Relaxed surfaces of PdS (P42/m)

Miller indices refer to the conventional cell with roughly a = 6.5 Å, c = 6.6 Å. A slab's termination, or an adsorbate's site, needn't be the most stable one. Unless it was free, the lattice is the bulk crystal's, which may come from another functional.

A (121) slab (32 Pd and 32 S atoms), relaxed in r2SCAN:
64
Lattice="9.2708 0 0 0.2287 11.3053 0 0 0 24.4695" pbc="T T F"
S 5.094 8.155 7.226
S 8.982 2.704 7.443
S 2.634 10.289 7.778
Pd 1.168 0.965 7.897
Pd 3.602 6.651 8.021
S 6.918 5.292 8.127
Pd 7.147 7.646 8.196
Pd 6.974 1.934 8.266
Pd 4.954 10.21 8.294
Pd 9.218 4.842 8.412
S 7.326 9.998 8.351
S 2.266 4.764 8.668
Pd 1.43 8.628 8.823
Pd 3.502 2.846 9.077
S 4.993 1.081 9.157
S 9.08 7.015 9.324
S 0.355 0.617 9.959
S 4.502 6.596 10.07
Pd 5.982 4.809 10.223
S 7.209 2.816 10.344
Pd 8.261 10.301 10.48
Pd 0.224 2.774 10.848
Pd 2.526 5.717 10.847
S 2.383 9.073 10.85
Pd 4.72 8.738 10.924
Pd 2.357 0.069 10.971
S 2.539 2.374 11.095
Pd 5.917 1.092 11.329
Pd 8.306 6.678 11.536
S 6.986 8.626 11.463
S 0.55 4.903 11.777
S 4.573 10.812 12.03
S 5.155 4.384 12.44
S 9.178 10.293 12.692
Pd 1.423 8.518 12.933
S 2.742 6.57 13.006
Pd 3.583 2.798 13.14
S 6.961 1.516 13.375
Pd 7.142 3.822 13.498
Pd 5.008 6.458 13.545
Pd 9.275 1.117 13.622
S 7.345 6.123 13.62
Pd 7.202 9.479 13.623
Pd 1.468 4.895 13.989
S 2.291 1.074 14.125
Pd 3.746 10.387 14.246
S 5.226 8.6 14.399
S 9.145 3.274 14.51
S 0.648 8.181 15.145
S 4.506 2.809 15.313
Pd 5.998 1.045 15.392
Pd 8.298 6.568 15.646
S 7.462 10.432 15.802
S 2.402 5.198 16.119
Pd 0.511 10.353 16.058
Pd 2.525 1.956 16.203
Pd 4.774 4.986 16.176
Pd 2.582 7.549 16.273
S 2.81 9.904 16.342
Pd 6.126 8.545 16.448
Pd 8.331 2.926 16.572
S 7.094 4.907 16.691
S 0.517 1.186 17.027
S 4.635 7.041 17.244

A (120) slab (64 Pd and 64 S atoms), relaxed in r2SCAN:
128
Lattice="13.2717 0 0 0 14.4765 0 0 0 25.8612" pbc="T T F"
S 1.654 9.008 7.933
S 4.923 8.994 7.92
S 8.349 8.994 7.92
S 11.618 9.008 7.933
Pd 0 10.893 7.862
Pd 0 6.488 8.116
Pd 6.636 6.552 8.08
S 4.991 2.143 8.257
S 8.281 2.143 8.257
S 1.629 2.183 8.307
S 11.643 2.183 8.307
Pd 3.355 7.303 8.39
Pd 9.916 7.303 8.39
Pd 3.348 10.594 8.644
Pd 9.924 10.594 8.644
Pd 3.323 3.699 8.656
Pd 9.948 3.699 8.656
S 5.084 12.138 8.817
S 8.188 12.138 8.817
Pd 4.775 14.418 8.896
Pd 8.497 14.418 8.896
Pd 1.74 14.467 8.873
Pd 11.532 14.467 8.873
S 4.794 5.613 9.019
S 8.477 5.613 9.019
S 1.579 12.124 8.984
S 11.693 12.124 8.984
S 1.871 5.608 9.073
S 11.4 5.608 9.073
Pd 6.636 8.809 9.532
Pd 0 8.703 9.625
Pd 6.636 2.834 9.757
Pd 0 2.877 9.807
Pd 6.636 11.618 10.499
Pd 0 11.643 10.715
S 4.823 0.253 11.144
S 8.449 0.253 11.144
S 1.792 0.258 11.158
S 11.48 0.258 11.158
S 5.098 8.193 11.219
S 8.174 8.193 11.219
Pd 4.95 5.841 11.348
Pd 8.321 5.841 11.348
S 1.545 8.17 11.301
S 11.727 8.17 11.301
Pd 3.316 2.027 11.437
Pd 9.956 2.027 11.437
Pd 1.689 5.831 11.419
Pd 11.582 5.831 11.419
S 1.491 3.493 11.525
S 5.148 3.491 11.477
S 8.124 3.491 11.477
S 11.781 3.493 11.525
Pd 3.32 9.654 11.578
Pd 9.952 9.654 11.578
Pd 3.312 13.046 11.619
Pd 9.96 13.046 11.619
S 4.86 11.378 12.075
S 8.412 11.378 12.075
S 1.807 11.367 12.171
S 11.465 11.367 12.171
Pd 0 14.412 12.625
Pd 6.636 14.412 12.586
Pd 6.636 8.692 12.889
Pd 0 8.68 12.973
Pd 6.636 2.96 13.236
Pd 0 2.96 13.275
S 4.829 6.005 13.69
S 8.443 6.005 13.69
S 1.776 5.993 13.786
S 11.495 5.993 13.786
Pd 3.324 4.326 14.242
Pd 9.948 4.326 14.242
Pd 3.316 7.717 14.283
Pd 9.956 7.717 14.283
S 5.145 13.879 14.336
S 8.127 13.879 14.336
Pd 3.32 0.868 14.424
Pd 9.951 0.868 14.424
Pd 4.947 11.541 14.442
Pd 8.325 11.541 14.442
S 1.488 13.881 14.385
S 11.784 13.881 14.385
Pd 1.685 11.531 14.513
Pd 11.586 11.531 14.513
S 1.538 9.179 14.643
S 5.091 9.202 14.56
S 8.181 9.202 14.56
S 11.733 9.179 14.643
S 1.813 2.642 14.717
S 4.844 2.638 14.703
S 8.427 2.638 14.703
S 11.458 2.642 14.717
Pd 6.636 5.728 15.146
Pd 0 5.754 15.362
Pd 6.636 0.018 16.054
Pd 0 0.062 16.104
Pd 6.636 8.669 16.236
Pd 0 8.562 16.329
S 1.842 11.759 16.842
S 4.764 11.764 16.788
S 8.507 11.764 16.788
S 11.43 11.759 16.842
S 5.057 5.248 16.877
S 8.214 5.248 16.877
Pd 4.896 2.905 16.988
Pd 8.376 2.905 16.988
Pd 1.861 2.954 16.966
Pd 11.411 2.954 16.966
S 1.552 5.233 17.044
S 11.72 5.233 17.044
Pd 3.288 6.778 17.217
Pd 9.984 6.778 17.217
Pd 3.312 13.673 17.206
Pd 9.959 13.673 17.206
Pd 3.281 10.069 17.472
Pd 9.991 10.069 17.472
S 5.007 0.712 17.554
S 8.265 0.712 17.554
S 1.645 0.752 17.604
S 11.627 0.752 17.604
Pd 6.636 10.883 17.746
Pd 0 10.82 17.781
S 1.713 8.378 17.941
S 4.982 8.364 17.928
S 8.29 8.364 17.928
S 11.559 8.378 17.941
Pd 6.636 6.479 18

A (101) slab (24 Pd and 24 S atoms), relaxed in r2SCAN:
48
Lattice="6.4741 0 0 0 9.2708 0 0 0 27.8864" pbc="T T F"
S 4.545 4.476 7.376
Pd 4.804 6.793 7.431
S 5.071 9.049 7.379
Pd 3.423 1.067 8.403
Pd 6.388 3.595 8.417
S 1.253 7.384 9.093
Pd 0.036 0.094 9.225
S 1.995 2.768 9.16
Pd 3.187 4.751 9.296
S 5.225 1.99 9.47
S 4.427 6.669 9.617
Pd 2.978 8.286 10.433
Pd 0.001 5.967 10.517
S 1.215 0.336 11.223
S 1.99 4.967 11.274
Pd 1.674 2.637 11.48
Pd 4.781 2.329 11.766
S 4.465 0.004 11.98
S 5.212 4.622 12.008
Pd 3.447 5.953 12.834
Pd 6.461 8.305 12.764
S 1.246 2.905 13.774
S 1.989 7.548 13.774
Pd 3.237 0.229 13.943
Pd 0 4.864 13.943
S 4.485 2.18 14.112
S 5.229 6.823 14.112
Pd 0.014 1.423 15.122
Pd 3.027 3.776 15.052
S 2.01 0.454 15.907
S 1.262 5.107 15.878
Pd 1.693 7.399 16.121
Pd 4.8 7.091 16.407
S 4.484 4.761 16.612
S 5.259 0.122 16.664
Pd 6.473 3.761 17.369
Pd 3.496 1.442 17.454
S 2.047 3.059 18.27
S 1.249 7.739 18.416
Pd 3.287 4.977 18.59
Pd 6.438 0.364 18.662
S 4.479 6.961 18.726
S 5.221 2.345 18.793
Pd 0.086 6.134 19.469
Pd 3.051 8.661 19.484
S 1.403 0.679 20.508
Pd 1.67 2.935 20.455
S 1.93 5.252 20.511

A (111) slab (48 Pd and 48 S atoms), relaxed in r2SCAN:
96
Lattice="9.2708 0 0 0.2287 15.9233 0 0 0 25.5846" pbc="T T F"
Pd 0.58 2.095 7.683
S 7.586 1.77 7.757
S 2.698 0.979 8.041
S 3.583 10.146 7.996
S 7.525 8.861 8.055
S 4.81 13.778 8.143
S 0.089 5.75 8.159
Pd 6.206 3.503 8.406
Pd 2.366 5.358 8.439
Pd 7.092 13.365 8.394
S 4.688 5.285 8.544
Pd 5.988 7.253 8.477
Pd 1.763 11.526 8.495
S 9.418 13.25 8.517
Pd 1.41 15.249 8.465
Pd 4.769 0.091 8.886
Pd 0.272 8.004 8.894
S 5.006 10.799 9.433
Pd 7.385 10.534 9.672
S 5.01 2.18 9.827
Pd 2.708 2.633 9.8
S 0.388 2.812 9.815
S 2.197 7.165 9.839
S 0.466 10.118 9.819
S 6.893 15.127 9.823
Pd 8.288 0.885 9.852
Pd 3.86 8.813 9.905
Pd 8.363 4.742 10.015
Pd 3.841 12.748 10.026
S 6.91 6.522 10.405
S 2.338 14.473 10.396
Pd 4.946 5.426 10.908
Pd 0.367 13.357 10.883
S 7.659 12.214 11.412
S 2.988 4.303 11.466
Pd 1.443 6.089 11.8
Pd 6.14 14.032 11.767
Pd 2.341 0.253 11.939
S 2.998 11.61 11.945
S 9.251 0.569 11.985
Pd 5.939 1.917 11.996
S 7.502 3.65 11.966
Pd 7.128 8.225 11.955
S 4.781 8.541 12.014
Pd 1.426 9.883 12.002
S 4.63 0.004 12.342
S 0.147 7.978 12.374
Pd 0.229 2.762 12.792
Pd 4.978 10.724 12.792
S 5.098 5.521 13.243
S 0.539 13.47 13.211
S 2.226 1.874 13.618
Pd 3.79 3.607 13.588
S 0.477 4.955 13.6
Pd 7.387 5.272 13.646
S 6.959 9.838 13.639
Pd 8.531 11.564 13.583
S 5.176 12.906 13.571
Pd 2.829 13.222 13.629
Pd 3.817 7.416 13.818
Pd 8.514 15.359 13.784
S 6.74 1.221 14.119
S 2.298 9.233 14.173
Pd 4.782 0.098 14.677
Pd 0.319 8.091 14.701
S 7.619 6.975 15.189
S 3.047 14.925 15.18
Pd 1.366 0.782 15.569
Pd 6.116 8.7 15.559
Pd 1.44 4.639 15.732
Pd 6.097 12.635 15.679
S 7.76 14.283 15.745
S 0.07 2.712 15.769
Pd 7.021 2.891 15.784
S 4.718 3.344 15.757
S 3.064 6.321 15.762
S 0.22 11.33 15.766
Pd 2.572 10.913 15.912
S 4.951 10.649 16.152
Pd 4.959 5.433 16.698
Pd 0.415 13.444 16.69
S 5.04 0.239 17.041
Pd 7.363 0.166 17.146
Pd 8.546 6.198 17.12
S 0.539 8.197 17.068
Pd 8.194 9.922 17.089
Pd 3.969 14.194 17.108
Pd 3.522 2.021 17.179
Pd 2.865 8.082 17.191
S 5.147 7.67 17.441
S 0.597 15.698 17.426
S 7.031 4.546 17.544
S 2.432 12.587 17.53
S 6.374 11.302 17.588
S 2.143 3.754 17.828
Pd 9.148 3.429 17.902

A (210) slab (64 Pd and 64 S atoms), relaxed in r2SCAN:
128
Lattice="13.2717 0 0 0 14.4765 0 0 0 25.8612" pbc="T T F"
S 2.173 6.926 7.247
S 11.099 6.926 7.247
S 4.233 6.979 7.234
S 9.039 6.979 7.234
S 1.66 13.198 7.474
S 11.612 13.198 7.474
S 4.907 13.279 7.545
S 8.365 13.279 7.545
Pd 0 11.486 8.214
Pd 3.279 5.188 8.429
Pd 9.993 5.188 8.429
Pd 3.287 0.154 8.544
Pd 9.985 0.154 8.544
Pd 3.329 11.869 8.588
Pd 9.943 11.869 8.588
Pd 1.745 8.692 8.691
Pd 4.672 8.677 8.708
Pd 8.599 8.677 8.708
Pd 11.527 8.692 8.691
Pd 0 14.117 8.931
Pd 6.636 14.004 8.972
Pd 6.636 2.337 9.293
Pd 0 2.36 9.377
S 5.07 4.091 9.401
S 8.201 4.091 9.401
S 1.554 4.102 9.481
S 11.718 4.102 9.481
S 1.706 10.678 9.804
S 4.883 10.665 9.821
S 8.389 10.665 9.821
S 11.566 10.678 9.804
Pd 6.636 5.752 9.913
Pd 0 5.771 9.997
S 4.905 0.818 10.06
S 8.367 0.818 10.06
S 1.724 0.853 10.116
S 11.547 0.853 10.116
S 1.503 7.42 10.635
S 5.127 7.391 10.572
S 8.144 7.391 10.572
S 11.768 7.42 10.635
Pd 6.636 11.738 10.925
Pd 0 11.743 11.04
Pd 4.837 2.904 11.425
Pd 8.435 2.904 11.425
Pd 3.307 13.924 11.361
Pd 9.964 13.924 11.361
Pd 1.8 2.924 11.493
Pd 11.471 2.924 11.493
Pd 3.309 10.162 11.47
Pd 9.963 10.162 11.47
Pd 3.318 6.328 11.601
Pd 9.954 6.328 11.601
Pd 6.636 8.508 12.023
Pd 0 8.536 12.089
S 5.093 12.809 12.379
S 8.178 12.809 12.379
S 1.546 12.832 12.457
S 11.725 12.832 12.457
S 1.805 4.911 12.741
S 4.83 4.883 12.696
S 8.441 4.883 12.696
S 11.467 4.911 12.741
Pd 6.636 14.464 12.893
Pd 0 0.012 12.968
S 4.831 9.566 13.12
S 8.44 9.566 13.12
S 1.805 9.594 13.165
S 11.466 9.594 13.165
S 5.09 1.644 13.405
S 8.182 1.644 13.405
S 1.543 1.668 13.483
S 11.729 1.668 13.483
Pd 6.636 5.941 13.772
Pd 0 5.968 13.839
Pd 3.318 8.148 14.261
Pd 9.953 8.148 14.261
Pd 3.327 4.315 14.391
Pd 9.945 4.315 14.391
Pd 1.799 11.572 14.436
Pd 4.835 11.553 14.368
Pd 8.436 11.553 14.368
Pd 11.473 11.572 14.436
Pd 3.328 0.553 14.5
Pd 9.943 0.553 14.5
Pd 6.636 2.733 14.821
Pd 0 2.739 14.936
S 5.132 7.057 15.226
S 8.139 7.057 15.226
S 1.508 7.086 15.289
S 11.763 7.086 15.289
S 4.912 13.623 15.745
S 8.36 13.623 15.745
S 1.731 13.659 15.801
S 11.541 13.659 15.801
Pd 0 8.724 15.948
Pd 6.636 8.705 15.864
S 1.753 3.811 16.04
S 11.519 3.811 16.04
S 4.93 3.799 16.058
S 8.341 3.799 16.058
S 5.082 10.374 16.38
S 8.19 10.374 16.38
S 1.565 10.385 16.46
S 11.706 10.385 16.46
Pd 6.636 12.117 16.484
Pd 0 12.139 16.568
Pd 6.636 0.36 16.93
Pd 0 0.472 16.889
Pd 1.964 5.8 17.153
Pd 4.891 5.784 17.17
Pd 8.381 5.784 17.17
Pd 11.308 5.8 17.153
Pd 3.307 2.607 17.274
Pd 9.965 2.607 17.274
Pd 3.349 14.323 17.317
Pd 9.923 14.323 17.317
Pd 3.357 9.289 17.433
Pd 9.915 9.289 17.433
Pd 6.636 2.99 17.647
S 1.729 1.198 18.316
S 11.543 1.198 18.316
S 4.976 1.279 18.387
S 8.296 1.279 18.387
S 2.403 7.498 18.627
S 10.869 7.498 18.627
S 4.463 7.551 18.614
S 8.808 7.551 18.614

A (110) slab (24 Pd and 24 S atoms), relaxed in r2SCAN with the first 18 atoms held:
48
Lattice="6.6358 0 0 0 9.1558 0 0 0 27.7216" pbc="T T F"
Pd 0 5.543 11.426
Pd 3.318 3.321 11.718
S 1.8 6.862 12.157
S 4.836 6.862 12.157
Pd 1.659 0 12.683
Pd 4.977 0 12.683
S 1.8 2.293 13.209
S 4.836 2.293 13.209
Pd 3.318 5.835 13.647
Pd 0 3.613 13.939
Pd 3.318 2.289 14.972
S 1.518 5.104 14.967
S 5.118 5.104 14.967
Pd 0 6.867 14.972
S 1.518 8.63 14.976
S 5.118 8.63 14.976
Pd 0 0.965 16.004
Pd 3.318 7.899 16.296
S 2.278 2.458 7.373
S 4.358 2.458 7.373
Pd 3.318 8.126 7.642
Pd 1.804 4.579 8.246
Pd 4.832 4.579 8.246
S 1.698 6.826 8.578
S 4.938 6.826 8.578
Pd 3.318 1.28 9.131
Pd 0 8.112 9.45
Pd 0 2.268 10.335
Pd 3.318 6.853 10.329
S 1.514 0.515 10.398
S 5.122 0.515 10.398
S 1.508 4.027 10.447
S 5.128 4.027 10.447
S 1.794 2.284 16.72
S 4.842 2.284 16.72
Pd 1.751 4.534 17.262
Pd 4.885 4.534 17.262
S 1.765 6.946 17.906
S 4.871 6.946 17.906
Pd 3.318 1.381 18.245
Pd 0 8.452 18.551
Pd 0 5.693 19.098
Pd 3.318 7.947 19.264
S 1.512 4.048 19.551
S 5.124 4.048 19.551
S 1.643 0.546 19.698
S 4.992 0.546 19.698
Pd 0 2.294 19.675

A (352) slab (80 Pd and 80 S atoms), relaxed in r2SCAN with the first 64 atoms held:
160
Lattice="11.3076 0 0 -4.2692 23.3611 0 0 0 26.0386" pbc="T T F"
Pd 10.142 0.706 11.239
S 7.856 9.838 11.27
S 10.154 3.046 11.441
Pd 0.786 4.385 11.44
S 8.185 14.516 11.352
Pd -1.349 16.065 11.44
S 0.591 17.404 11.439
Pd 4.349 18.358 11.368
S 5.556 21.728 11.36
Pd -2.416 21.906 11.44
Pd 3.238 21.906 11.44
Pd 6.396 2.092 11.512
S 2.56 5.934 11.528
S 0.92 22.083 11.52
S 2.889 10.612 11.61
Pd 0.603 19.744 11.641
S 8.044 0.629 12.323
Pd 6.06 14.858 12.292
S 8.373 5.307 12.405
Pd 4.537 9.149 12.421
S 5.744 12.519 12.413
Pd -1.161 6.856 12.493
S 0.779 8.196 12.492
Pd -2.228 12.697 12.493
Pd 3.425 12.697 12.493
S 6.072 17.198 12.494
Pd -3.296 18.537 12.493
S 1.107 12.874 12.573
Pd 2.314 16.244 12.565
S -1.522 20.086 12.581
S 3.076 1.404 12.663
Pd 0.791 10.535 12.694
Pd 6.247 5.649 13.345
S 3.962 14.781 13.376
S 5.931 3.311 13.466
Pd 3.613 3.488 13.546
Pd 9.267 3.488 13.546
S 6.26 7.989 13.547
Pd 8.199 9.328 13.546
S 4.291 19.459 13.457
Pd 6.065 21.008 13.546
S -3.303 22.348 13.544
Pd 0.455 23.301 13.474
S 1.295 3.665 13.626
Pd 2.502 7.036 13.618
S -1.334 10.877 13.634
Pd 0.978 1.327 13.747
S -1.005 15.556 13.716
S 4.15 5.572 14.429
Pd 2.166 19.801 14.397
S 4.478 10.25 14.51
Pd 0.643 14.092 14.527
S 1.849 17.463 14.518
Pd 8.387 0.119 14.599
Pd 6.252 11.8 14.599
S 8.192 13.139 14.597
Pd -0.469 17.64 14.599
Pd 5.185 17.64 14.599
S 2.178 22.141 14.6
S 10.161 1.668 14.687
S -2.787 17.817 14.679
Pd -1.58 21.188 14.671
S -0.818 6.347 14.768
Pd 8.204 15.479 14.8
S 4.485 4.709 7.231
S 10.627 0.638 7.5
Pd 2.359 4.963 8.121
S 2.628 7.3 8.116
S 2.098 2.619 8.205
Pd -0.258 2.802 8.241
Pd 5.464 2.912 8.339
S 8.684 2.961 8.329
S 0.635 18.808 8.293
S 4.313 21.593 8.288
Pd 4.84 6.692 8.373
S 6.601 14.819 8.494
Pd 2.353 20.342 8.526
Pd -3.398 22.65 8.455
Pd 8.57 0.595 8.56
Pd 9.67 5.899 8.867
Pd 4.844 9.565 8.896
S 0.328 4.84 9.177
S 0.808 9.665 9.204
S 4.566 12.282 9.202
S -1.866 16.779 9.253
Pd 7.075 16.964 9.279
Pd -1.491 19.113 9.258
S -1.498 21.453 9.273
S 6.375 1.003 9.39
S 6.829 5.688 9.442
Pd 8.114 13.404 9.42
Pd 1.468 16.949 9.378
S 4.716 17.119 9.384
Pd 2.564 11.123 9.459
Pd 4.543 14.742 9.548
Pd 6.003 20.536 9.468
Pd 0.365 22.839 9.453
S 7.657 19.028 10.192
S 9.683 7.611 10.336
Pd 1.719 7.782 10.271
Pd 7.375 7.806 10.279
Pd -1.235 9.933 10.265
S -1.298 12.258 10.326
S 0.957 0.405 10.403
Pd 2.664 1.978 10.393
S 4.644 3.272 10.427
Pd 8.352 4.075 10.37
S 5.058 7.976 10.485
Pd 6.184 11.269 10.496
Pd 0.593 13.632 10.493
S 2.374 15.107 10.463
S 2.711 19.812 10.665
Pd 4.787 5.575 10.785
Pd 2.282 10.634 15.267
S 0.051 19.728 15.376
Pd 0.834 4.83 15.542
S 4.666 1.059 15.576
Pd 6.425 2.581 15.561
S 2.136 8.313 15.602
Pd 5.273 8.324 15.646
S 2.332 12.963 15.608
S 6.054 15.738 15.627
S 8.33 3.938 15.714
Pd -1.346 12.063 15.711
Pd 4.311 14.168 15.651
Pd 8.299 6.263 15.787
S 8.76 8.605 15.757
S 6.389 20.498 15.847
Pd -0.217 8.331 15.907
Pd 2.482 1.381 16.459
Pd 4.477 4.941 16.538
Pd 10.21 2.756 16.631
S 0.317 10.556 16.571
S 0.516 15.294 16.604
Pd 2.332 16.757 16.618
Pd -3.289 18.971 16.578
S 2.483 3.743 16.74
S -1.961 22.372 16.671
Pd 1.274 22.565 16.657
S 6.202 6.477 16.784
S 4.235 18.074 16.756
Pd 4.224 20.412 16.779
Pd 6.982 22.549 16.766
S 4.616 22.749 16.787
S 6.266 11.208 16.903
Pd 8.328 10.392 17.125
S 3.588 8.524 17.232
S 0.425 1.333 17.533
Pd 1.085 13.287 17.534
Pd -1.676 15.528 17.501
Pd 0.366 19.15 17.513
Pd 3.946 10.951 17.558
Pd 6.069 16.794 17.599
S -1.787 13.153 17.731
S 2.084 20.694 17.746
Pd 7.084 13.153 17.829
S 4.692 13.262 17.809
S -1.626 17.898 17.772
S 1.564 11.143 18.268
S 7.559 15.371 18.535
